Relaxed point defects in Ti3Pt7 (C2/m)

Each is one defect in a periodic cell, named by the atoms that it adds and removes. Nearby atoms may have rearranged, and its site needn't be the most stable one. Unless it was free, the lattice is the bulk crystal's, which may come from another functional.

One interstitial Cl atom (ClPt56Ti24, net moment 2.1 μB), relaxed in r2SCAN with the lattice free:
81
Lattice="1.1429 -7.8703 -5.4674 -1.1429 -7.8703 5.4673 -14.3351 0 -0.0442" pbc="T T T"
Pt -10.439 -7.858 -4.918
Pt -7.58 -7.878 -4.397
Pt -12.089 -9.815 -3.848
Pt -4.855 -7.874 -3.736
Ti -9.045 -5.904 -3.607
Ti -2.098 -7.869 -3.462
Ti -9.253 -9.805 -3.422
Pt 0.536 -7.847 -2.765
Pt -6.561 -9.833 -2.72
Pt -6.572 -5.904 -2.709
Cl -10.895 -5.904 -2.346
Ti -11.128 -11.773 -2.124
Ti -3.946 -9.83 -2.054
Ti -11.002 -8.16 -2.112
Ti -11.002 -3.647 -2.112
Ti -3.939 -5.904 -2.049
Pt -1.179 -9.813 -1.762
Pt -1.268 -5.904 -1.793
Pt -8.29 -11.809 -1.701
Pt -8.271 -7.893 -1.686
Pt -8.271 -3.914 -1.686
Pt -12.705 -13.774 -1.238
Pt -5.55 -11.799 -1.07
Pt -12.786 -9.844 -1.135
Pt -5.543 -7.865 -1.061
Pt -5.543 -3.943 -1.061
Pt -12.786 -1.963 -1.135
Pt -13.023 -5.904 -0.955
Pt -9.937 -13.774 -0.736
Pt -2.754 -11.797 -0.717
Pt -2.761 -7.881 -0.658
Pt -2.761 -3.926 -0.658
Pt -9.877 -9.877 -0.617
Pt -9.877 -1.93 -0.617
Pt -9.697 -5.904 -0.34
Ti -0.042 -11.79 -0.074
Ti -7.181 -13.774 -0.015
Ti -7.144 -9.83 0
Ti -0.02 -7.889 -0.027
Ti -7.092 -5.904 0.043
Ti -0.02 -3.918 -0.027
Ti -7.144 -1.978 0
Pt -11.582 -11.819 0.549
Pt -4.476 -13.774 0.629
Pt -11.557 -7.899 0.618
Pt -11.557 -3.909 0.618
Pt -4.422 -9.838 0.656
Pt -4.392 -5.904 0.67
Pt -4.422 -1.97 0.656
Pt -1.753 -13.774 1.025
Pt -1.629 -9.866 1.036
Pt -1.599 -5.904 1.034
Pt -1.629 -1.942 1.036
Pt -8.723 -11.8 1.07
Pt -8.721 -7.936 1.103
Pt -8.721 -3.872 1.103
Pt -13.454 -13.774 1.283
Pt -13.232 -9.863 1.62
Pt -5.998 -11.804 1.731
Pt -5.992 -7.863 1.723
Pt -13.112 -5.904 1.707
Pt -5.992 -3.944 1.723
Ti -3.241 -11.809 2.005
Ti -10.395 -9.873 2.045
Ti -3.219 -7.878 2.024
Ti -3.219 -3.93 2.024
Ti -10.391 -5.904 2.069
Pt -0.607 -11.831 2.702
Pt -7.704 -9.845 2.747
Pt -0.593 -7.881 2.677
Pt -0.593 -3.927 2.677
Pt -7.715 -5.904 2.751
Ti -12.271 -7.905 3.344
Ti -5.089 -9.848 3.414
Ti -5.086 -5.904 3.418
Pt -2.322 -9.864 3.705
Pt -2.307 -5.904 3.703
Pt -9.433 -7.869 3.766
Pt -6.693 -7.879 4.398
Pt -3.897 -7.88 4.751
Ti -1.185 -7.887 5.393
